Relaxed structures from a DFT study of an ordered monolayer of the alkyne C10H18 (R-C≡CH → RCC* + ½ H2, R = octyl) on bare Mo(110)

They can include metastable forms, forms that only their symmetry keeps from distorting, and reference structures, such as a clean host or a free molecule. Many lattices were held, and may come from another functional. Learned potentials proposed many of the starting structures, and made any amorphous part.

A slab (10 C, 17 H and 12 Mo atoms), relaxed in rev-vdW-DF2 with the first 6 atoms held:
39
Lattice="0.9076 5.1342 0 -3.6304 2.5671 0 0 0 36" pbc="T T F"
Mo -1.815 1.284 1
Mo -2.723 3.851 1
Mo 0 3.851 1
Mo 0 0 3.223
Mo -0.908 2.567 3.223
Mo -1.815 5.134 3.223
Mo -1.812 1.293 5.444
Mo -0.006 3.847 5.446
Mo -2.722 3.853 5.462
Mo -1.819 5.147 7.625
Mo 0.896 5.139 7.625
Mo -0.876 2.549 7.748
C -2.197 3.483 8.931
C -3.296 4.257 9.333
C 0.074 1.957 10.808
H -2.41 6.357 10.829
H -0.915 2.424 10.938
H 0.052 0.988 11.346
H -1.484 4.93 11.309
C -2.471 5.421 11.42
C -2.738 5.743 12.891
H -2.425 2.399 12.968
H -0.081 3.697 12.98
H -2.851 4.8 13.46
H -0.674 6.064 13.463
C -1.644 6.593 13.54
C -1.931 6.925 15.005
H -1.604 3.566 15.103
H 0.733 4.895 15.075
H -0.778 2.089 15.6
H -2.073 5.984 15.572
C -1.745 2.625 15.671
C -2.034 2.96 17.135
H -3.003 3.489 17.201
H -0.787 4.749 17.226
H -2.165 2.022 17.706
H 0.026 3.274 17.786
C -0.939 3.808 17.781
H -1.184 4.068 18.823

A slab (10 C, 17 H and 12 Mo atoms), relaxed in rev-vdW-DF2 with the first 6 atoms held:
39
Lattice="0.9076 5.1342 0 -3.6304 2.5671 0 0 0 36" pbc="T T F"
Mo -1.815 1.284 1
Mo -2.723 3.851 1
Mo 0 3.851 1
Mo 0 0 3.223
Mo -0.908 2.567 3.223
Mo -1.815 5.134 3.223
Mo -2.72 3.86 5.442
Mo -0.913 6.414 5.448
Mo -0.001 3.851 5.462
Mo -0.007 0.006 7.624
Mo -0.922 2.564 7.626
Mo -1.79 5.108 7.746
C 0.524 3.472 8.935
C -0.552 4.28 9.328
H -2.89 3.995 10.846
C -0.809 4.586 10.796
H -1.029 5.665 10.891
H -1.764 2.715 11.341
C -1.966 3.801 11.423
H 0.117 4.388 11.369
C -2.157 4.199 12.889
H -2.273 5.301 12.943
H -0.65 1.237 13.042
H -3.257 2.444 13.528
H -1.232 3.968 13.454
C -3.35 3.547 13.585
C 0.151 1.405 15.048
H 0.091 2.511 15.099
H -1.076 6.22 15.223
H -2.555 3.696 15.592
H -0.097 4.833 15.712
C -1.059 0.805 15.764
C -1.176 1.237 17.226
H -1.223 2.342 17.273
H -2.42 6.066 17.419
H -0.255 0.951 17.767
H -1.443 4.674 17.932
C -1.487 5.776 17.93
H -1.558 6.109 18.977

A slab (10 C, 17 H and 12 Mo atoms), relaxed in rev-vdW-DF2 with the first 6 atoms held:
39
Lattice="0.9076 5.1342 0 -3.6304 2.5671 0 0 0 36" pbc="T T F"
Mo -1.815 1.284 1
Mo -2.723 3.851 1
Mo 0 3.851 1
Mo 0 0 3.223
Mo -0.908 2.567 3.223
Mo -1.815 5.134 3.223
Mo -1.814 1.291 5.447
Mo -0.007 3.844 5.444
Mo -2.723 3.851 5.462
Mo -0.006 0.005 7.616
Mo -1.819 5.147 7.634
Mo -0.872 2.559 7.746
C -2.196 3.481 8.945
C -3.323 4.214 9.333
H -1.26 1.911 10.743
C -0.169 1.777 10.772
H -2.592 7.36 11.11
H 0.234 2.721 11.19
C -3.467 3.166 11.696
H -2.436 3.257 12.084
H -0.938 5.467 12.423
C 0.071 5.636 12.85
H 0.498 3.568 13.336
H -0.893 1.476 13.375
C 0.377 4.535 13.864
H -2.278 7.303 14.348
H -1.675 4.168 14.431
C -0.711 4.396 14.929
H -0.86 5.372 15.43
H -0.255 2.351 15.483
C -0.424 3.325 15.983
H -2.492 2.949 16.479
H 0.523 3.564 16.505
C -1.549 3.18 17.009
H -1.716 4.155 17.503
H -1.13 1.12 17.605
C -1.279 2.111 18.067
H -0.37 2.344 18.646
H -2.117 2.027 18.777

A slab (20 C, 34 H and 28 Mo atoms), relaxed in rev-vdW-DF2 with the first 14 atoms held:
82
Lattice="0 7.7012 0 -6.3532 2.5671 0 0 0 36" pbc="T T F"
Mo -1.815 1.284 1
Mo -5.446 3.851 1
Mo -2.723 3.851 1
Mo 0 3.851 1
Mo -3.63 6.418 1
Mo -0.908 6.418 1
Mo -4.538 8.985 1
Mo 0 0 3.223
Mo -3.63 2.567 3.223
Mo -0.908 2.567 3.223
Mo -4.538 5.134 3.223
Mo -1.815 5.134 3.223
Mo -5.446 7.701 3.223
Mo -2.723 7.701 3.223
Mo -2.745 3.831 5.423
Mo -5.436 3.865 5.441
Mo -3.611 6.447 5.422
Mo -0.908 6.403 5.434
Mo -1.792 1.277 5.497
Mo -0.005 3.849 5.477
Mo -4.568 8.999 5.493
Mo -4.582 5.148 7.602
Mo -1.818 5.15 7.569
Mo -3.555 2.548 7.667
Mo -0.924 2.584 7.681
Mo -5.386 7.686 7.693
Mo -2.754 7.684 7.654
Mo -0.069 0.035 7.789
C -4.787 3.482 8.942
C -0.386 5.925 8.96
C -5.892 4.282 9.286
C -1.532 6.681 9.269
H -4.16 6.775 10.303
H -3.522 8.418 10.364
H -1.984 2.145 10.542
H -1.165 3.708 10.607
C -6.187 4.577 10.75
C -2.035 6.86 10.696
C -3.448 7.423 10.852
C -1.165 2.692 11.048
H -5.355 5.198 11.138
H -1.983 5.87 11.187
H -1.32 7.5 11.245
H -6.119 3.624 11.311
H -6.02 7.6 11.915
H -5.27 9.188 12.04
C -3.889 7.541 12.31
H -3.608 2.823 12.354
C -1.453 2.769 12.546
H -2.859 4.413 12.464
C -5.269 8.175 12.489
H -3.889 6.533 12.77
C -2.811 3.387 12.875
H -3.142 8.128 12.878
H -1.404 1.749 12.977
H -0.652 3.341 13.053
H -1.469 5.821 13.672
H -0.662 7.386 13.791
C -5.678 8.257 13.962
H -5.252 3.552 14.237
C -0.673 6.363 14.217
H -4.442 5.114 14.348
C -3.093 3.424 14.376
H -5.698 7.235 14.388
H -4.893 8.797 14.525
C -4.421 4.08 14.743
H -3.074 2.391 14.775
H -2.269 3.955 14.889
H -3.191 6.635 15.45
H -2.335 8.183 15.594
C -1.031 6.44 15.702
C -2.361 7.145 15.964
H -0.483 1.851 16.096
H -1.062 5.417 16.122
H -0.221 6.961 16.243
C -4.679 4.111 16.25
H -5.905 5.912 16.337
H -4.714 3.073 16.632
C -5.966 4.848 16.62
H -3.82 4.589 16.755
H -2.6 7.181 17.039
H -6.169 4.802 17.701

A slab (20 C, 34 H and 28 Mo atoms), relaxed in rev-vdW-DF2 with the first 14 atoms held:
82
Lattice="4.538 10.2683 0 -3.6304 2.5671 0 0 0 36" pbc="T T F"
Mo -1.815 1.284 1
Mo -2.723 3.851 1
Mo 0 3.851 1
Mo -0.908 6.418 1
Mo 1.815 6.418 1
Mo 0.908 8.985 1
Mo 3.63 8.985 1
Mo 0 0 3.223
Mo -0.908 2.567 3.223
Mo -1.815 5.134 3.223
Mo 0.908 5.134 3.223
Mo 0 7.701 3.223
Mo 2.723 7.701 3.223
Mo 1.815 10.268 3.223
Mo -0.904 6.417 5.391
Mo -1.803 1.298 5.454
Mo -2.723 3.843 5.46
Mo 0.01 3.859 5.489
Mo 1.812 6.406 5.493
Mo 0.911 8.99 5.463
Mo 3.621 8.969 5.455
Mo -3.625 2.563 7.642
Mo 0.937 5.112 7.591
Mo -1.792 5.165 7.63
Mo -0.021 7.683 7.642
Mo 1.821 10.272 7.639
Mo -0.942 2.597 7.761
Mo 2.678 7.732 7.774
C 0.395 1.686 8.938
C 0.36 9.351 8.944
C -2.12 3.504 9.332
C 1.422 8.534 9.347
H 0.28 4.142 10.46
C -1.713 3.365 10.792
C 1.691 8.26 10.821
H 3.715 9.012 10.822
H 1.995 7.205 10.942
H -1.418 2.317 10.981
H -0.862 5.342 11.096
C -0.547 4.284 11.185
H 2.498 10.226 11.26
H -2.583 3.588 11.436
H 0.752 8.404 11.393
C 2.784 9.164 11.402
H 1.946 4.806 12.322
H 0.273 2.929 12.648
C -0.045 3.99 12.598
C 3.042 8.883 12.884
H 1.494 12.012 12.876
H 0.793 5.938 13.048
H 3.247 7.802 13.017
C 1.114 4.878 13.052
H -0.511 0.501 13.294
H -0.881 4.088 13.317
H 2.124 9.095 13.468
C 4.211 9.687 13.452
H -0.022 7.9 14.265
C 1.617 4.497 14.446
H -1.684 6.006 14.433
H -1.584 2.215 14.858
C 0.849 11.997 14.935
H 2.427 6.427 15
C -0.875 7.937 14.972
H 1.001 10.912 15.094
H 0.77 4.539 15.157
H -2.622 3.578 15.298
C -2.473 2.491 15.461
H 3.585 9.706 15.527
H 1.609 8.36 16.214
H -0.08 6.456 16.328
C -0.398 7.515 16.364
H -0.047 2.722 16.842
C -2.172 2.238 16.938
C 0.744 8.377 16.9
H 0.43 9.428 17.012
H -1.253 7.552 17.065
H 2.511 11.422 17.098
H -1.08 4.089 17.319
C -0.94 3 17.428
H -3.053 2.522 17.545
H 1.092 8.025 17.884
H -0.724 2.793 18.487

A slab (20 C, 34 H and 28 Mo atoms), relaxed in rev-vdW-DF2 with the first 14 atoms held:
82
Lattice="-9.076 2.5671 0 -0.9076 -5.1342 0 0 0 36" pbc="T T F"
Mo -2.723 -3.851 1
Mo -9.076 -1.284 1
Mo -6.353 -1.284 1
Mo -3.63 -1.284 1
Mo -0.908 -1.284 1
Mo -7.261 1.283 1
Mo -4.538 1.284 1
Mo -7.261 -2.567 3.223
Mo -4.538 -2.567 3.223
Mo -1.815 -2.567 3.223
Mo -8.168 0 3.223
Mo -5.446 0 3.223
Mo -2.723 0 3.223
Mo 0 0 3.223
Mo -6.35 -1.262 5.432
Mo -3.624 -1.3 5.421
Mo -2.715 -3.86 5.478
Mo -9.086 -1.297 5.466
Mo -0.898 -1.274 5.474
Mo -7.261 1.292 5.463
Mo -4.54 1.278 5.466
Mo -7.251 -2.58 7.618
Mo -4.573 -2.533 7.636
Mo -8.162 0.002 7.621
Mo -5.424 -0.05 7.632
Mo -2.72 0.008 7.617
Mo -1.797 -2.561 7.656
Mo -0.937 -5.086 7.859
C -3.315 -3.44 8.913
C -7.766 1.65 9.017
C -6.642 0.857 9.181
C -2.274 -4.263 9.391
H -4.976 -0.303 9.897
C -5.851 0.279 10.324
H -7.261 -1.333 10.617
H -0.803 -1.443 10.79
C -2.256 -4.482 10.904
H -5.363 1.093 10.891
C -6.622 -0.674 11.238
H -2.411 0.633 11.222
H -1.832 -3.568 11.368
H -5.063 -2.155 11.426
C -0.655 -0.586 11.475
H -8.637 2.146 11.523
H -7.306 -0.085 11.875
C -5.679 -1.519 12.096
H -7.176 -3.002 12.609
H -4.963 -0.858 12.623
H -2.273 -1.234 12.746
C -1.21 -0.938 12.859
H -9.403 -0.349 12.864
C -6.406 -2.389 13.12
H -4.91 -3.953 13.203
H -1.214 -0.038 13.506
C -0.446 -2.062 13.56
H -6.962 -1.741 13.823
H -8.495 0.851 13.794
C -5.466 -3.302 13.907
H -4.698 -2.686 14.413
H -6.037 0.342 14.433
H -2.135 -2.925 14.595
C -1.119 -2.558 14.839
H -9.254 -1.937 14.823
C -5.278 0.969 14.941
H -3.769 -0.573 15.053
H -1.261 -1.712 15.539
C -9.409 -1.102 15.534
H -5.844 1.622 15.634
C -4.338 0.074 15.746
H -8.397 -0.732 15.789
H -5.823 -1.427 16.292
H -3.587 0.706 16.255
H -2.012 -4.582 16.538
C -1.005 -4.205 16.796
C -5.068 -0.786 16.776
H -8.211 1.539 16.783
H -4.375 -1.442 17.326
H -1.162 -3.373 17.506
C -9.273 -2.747 17.469
H -5.594 -0.157 17.514
H -8.278 -2.382 17.771
H -8.869 2.003 18.369

A slab (10 C, 17 H and 16 Mo atoms), relaxed in rev-vdW-DF2 with the first 8 atoms held:
43
Lattice="-5.4456 0 0 -0.9076 -5.1342 0 0 0 36" pbc="T T F"
Mo -5.446 -3.851 1
Mo -2.723 -3.851 1
Mo -3.63 -1.284 1
Mo -0.908 -1.284 1
Mo -4.538 -2.567 3.223
Mo -1.815 -2.567 3.223
Mo -2.723 0 3.223
Mo 0 0 3.223
Mo -3.629 -1.302 5.439
Mo -0.899 -1.263 5.444
Mo -2.722 -3.851 5.463
Mo -5.446 -3.848 5.489
Mo -3.627 -5.123 7.631
Mo -1.795 -2.58 7.639
Mo -5.436 -0.028 7.649
Mo -4.561 -2.511 7.69
C -3.28 -3.457 8.966
C -2.149 -4.245 9.22
H -5.771 -2.771 10.377
H -5.259 -0.201 10.415
C -1.504 -4.558 10.558
H -2.26 -5.008 11.233
C -0.857 -3.318 11.183
H -1.644 -2.633 11.55
H -4.591 -4.41 11.906
H -3.965 -2.003 11.881
C -5.3 -3.647 12.286
C -4.509 -2.424 12.751
H -5.817 -4.113 13.148
H -5.208 -1.633 13.085
H -2.121 -1.14 13.443
H -2.845 -3.554 13.546
C -3.519 -2.738 13.873
C -2.685 -1.535 14.313
H -3.356 -0.716 14.633
H -4.071 -3.137 14.747
H -0.301 -0.24 15.04
H -1.034 -2.675 15.121
C -1.707 -1.859 15.444
C -0.881 -0.651 15.883
H -2.436 -4.977 16.26
H -2.272 -2.255 16.307
H -0.168 -0.912 16.682

A slab (10 C, 17 H and 16 Mo atoms), relaxed in rev-vdW-DF2 with the first 8 atoms held:
43
Lattice="5.4456 0 0 -1.8152 5.1342 0 0 0 36" pbc="T T F"
Mo 0.908 1.284 1
Mo 3.63 1.284 1
Mo 0 3.851 1
Mo 2.723 3.851 1
Mo 0 0 3.223
Mo 2.723 0 3.223
Mo -0.908 2.567 3.223
Mo 1.815 2.567 3.223
Mo 2.728 3.847 5.403
Mo 0.908 1.282 5.456
Mo 3.628 1.284 5.492
Mo -0.004 3.854 5.492
Mo 1.821 2.59 7.639
Mo 0.942 5.109 7.63
Mo 4.501 2.594 7.697
Mo 3.614 5.123 7.652
C 0.365 1.678 8.963
C 1.485 0.875 9.199
H 3.394 2.24 10.438
H 1.064 4.839 10.357
C 2.123 0.504 10.526
H 1.353 0.053 11.182
C 2.811 1.691 11.206
H 2.05 2.401 11.58
H 4.427 0.47 11.945
H -0.24 2.834 12.024
C 3.756 1.266 12.328
C -0.836 2.418 12.86
H 3.182 0.809 13.158
H 3.951 3.239 13.207
H 0.729 1.153 13.651
H 1.601 3.517 13.677
C 0.095 1.995 13.996
C 0.99 3.121 14.512
H -0.508 1.596 14.834
H 0.359 3.966 14.853
H 2.543 1.848 15.307
H 3.425 4.232 15.357
C 1.912 2.688 15.653
C 2.798 3.823 16.166
H 1.298 2.288 16.482
H 2.188 4.653 16.561
H 3.468 3.486 16.972

A slab (10 C, 17 H and 16 Mo atoms), relaxed in rev-vdW-DF2 with the first 8 atoms held:
43
Lattice="3.6304 5.1342 0 -3.6304 2.5671 0 0 0 36" pbc="T T F"
Mo -1.815 1.284 1
Mo 0.908 1.284 1
Mo 0 3.851 1
Mo 2.723 3.851 1
Mo 0 0 3.223
Mo -0.908 2.567 3.223
Mo 1.815 2.567 3.223
Mo 0.908 5.134 3.223
Mo -0.003 3.85 5.401
Mo -1.818 1.285 5.454
Mo 0.912 1.292 5.49
Mo 2.72 3.848 5.485
Mo -0.888 2.581 7.648
Mo 1.784 2.591 7.583
Mo 0.903 5.107 7.625
Mo -3.581 2.536 7.762
C 2.351 6.027 8.934
C 1.243 6.785 9.329
H -1.088 5.975 10.379
C 0.817 6.904 10.788
H -3.191 2.788 10.978
H 0.124 4.857 11.024
C -0.278 5.884 11.133
H -1.935 1.608 11.444
H 0.858 2.583 12.039
C -0.878 6.076 12.523
H 2.357 4.54 12.607
C 1.634 2.512 12.828
H -1.597 4.047 12.767
H -0.085 5.99 13.291
H -0.918 1.815 13.742
C 0.989 2.733 14.196
H 0.59 3.765 14.249
H 0.264 0.71 14.454
C -0.13 1.742 14.518
H 1.769 2.67 14.981
H 0.944 6.177 15.455
C -0.758 1.964 15.895
H -1.142 2.999 15.956
H 2.119 5.072 16.2
C 1.749 6.11 16.207
H 0.03 1.886 16.668
H 1.3 6.301 17.194
